Relaxed structures: CaAg4Sb2

In CaAg4Sb2, every Ag atom was replaced by In or Au. Each began in the structure of CaAg4Sb2, and the atoms and the lattice relaxed within its symmetry.

CaAg4Sb2 (R-3m), relaxed in r2SCAN (our DFT code):
{"group": "R-3m", "cell": {"a": 4.716, "c": 24.38}, "sites": [["Ag", "6c", 0, 0, 0.1431], ["Ag", "6c", 0, 0, 0.4342], ["Ca", "3a", 0, 0, 0], ["Sb", "6c", 0, 0, 0.2597]]}

CaAg4Sb2 (R-3m), relaxed in mBEEF (VASP):
{"group": "R-3m", "cell": {"a": 4.71, "c": 24.625}, "sites": [["Ag", "6c", 0, 0, 0.1414], ["Ag", "6c", 0, 0, 0.4235], ["Ca", "3a", 0, 0, 0], ["Sb", "6c", 0, 0, 0.2556]]}

CaAg4Sb2 (R-3m), relaxed in HSE06 (our DFT code):
{"group": "R-3m", "cell": {"a": 4.745, "c": 24.35}, "sites": [["Ag", "6c", 0, 0, 0.1419], ["Ag", "6c", 0, 0, 0.43], ["Ca", "3a", 0, 0, 0], ["Sb", "6c", 0, 0, 0.2589]]}

CaAg4Sb2 (R-3m), relaxed in optB88-vdW (CP2K):
{"group": "R-3m", "cell": {"a": 4.787, "c": 24.352}, "sites": [["Ag", "6c", 0, 0, 0.1437], ["Ag", "6c", 0, 0, 0.436], ["Ca", "3a", 0, 0, 0], ["Sb", "6c", 0, 0, 0.2633]]}

CaIn4Sb2 (R-3m), unstable to distortion according to a learned potential, relaxed in PBEsol (our DFT code):
{"group": "R-3m", "cell": {"a": 5.352, "c": 22.676}, "sites": [["Ca", "3a", 0, 0, 0], ["In", "6c", 0, 0, 0.1418], ["In", "6c", 0, 0, 0.424], ["Sb", "6c", 0, 0, 0.2747]]}

CaIn4Sb2 (R-3m), unstable to distortion according to a learned potential, relaxed in HSE06 (our DFT code):
{"group": "R-3m", "cell": {"a": 5.449, "c": 22.98}, "sites": [["Ca", "3a", 0, 0, 0], ["In", "6c", 0, 0, 0.1407], ["In", "6c", 0, 0, 0.4228], ["Sb", "6c", 0, 0, 0.2711]]}

CaAu4Sb2 (R-3m), unstable to distortion according to a learned potential, relaxed in r2SCAN (our DFT code):
{"group": "R-3m", "cell": {"a": 4.694, "c": 24.977}, "sites": [["Au", "6c", 0, 0, 0.1456], ["Au", "6c", 0, 0, 0.4093], ["Ca", "3a", 0, 0, 0], ["Sb", "6c", 0, 0, 0.2541]]}

CaAu4Sb2 (R-3m), unstable to distortion according to a learned potential, relaxed in PBEsol (our DFT code):
{"group": "R-3m", "cell": {"a": 4.666, "c": 23.943}, "sites": [["Au", "6c", 0, 0, 0.1429], ["Au", "6c", 0, 0, 0.4173], ["Ca", "3a", 0, 0, 0], ["Sb", "6c", 0, 0, 0.2575]]}

CaAu4Sb2 (R-3m), unstable to distortion according to a learned potential, relaxed in mBEEF (VASP):
{"group": "R-3m", "cell": {"a": 4.614, "c": 25.779}, "sites": [["Au", "6c", 0, 0, 0.1403], ["Au", "6c", 0, 0, 0.4031], ["Ca", "3a", 0, 0, 0], ["Sb", "6c", 0, 0, 0.2454]]}

CaAu4Sb2 (R-3m), unstable to distortion according to a learned potential, relaxed in HSE06 (our DFT code):
{"group": "R-3m", "cell": {"a": 4.705, "c": 24.611}, "sites": [["Au", "6c", 0, 0, 0.1446], ["Au", "6c", 0, 0, 0.414], ["Ca", "3a", 0, 0, 0], ["Sb", "6c", 0, 0, 0.2558]]}

CaAu4Sb2 (R-3m), unstable to distortion according to a learned potential, relaxed in optB88-vdW (CP2K):
{"group": "R-3m", "cell": {"a": 4.792, "c": 24.641}, "sites": [["Au", "6c", 0, 0, 0.144], ["Au", "6c", 0, 0, 0.4088], ["Ca", "3a", 0, 0, 0], ["Sb", "6c", 0, 0, 0.2565]]}
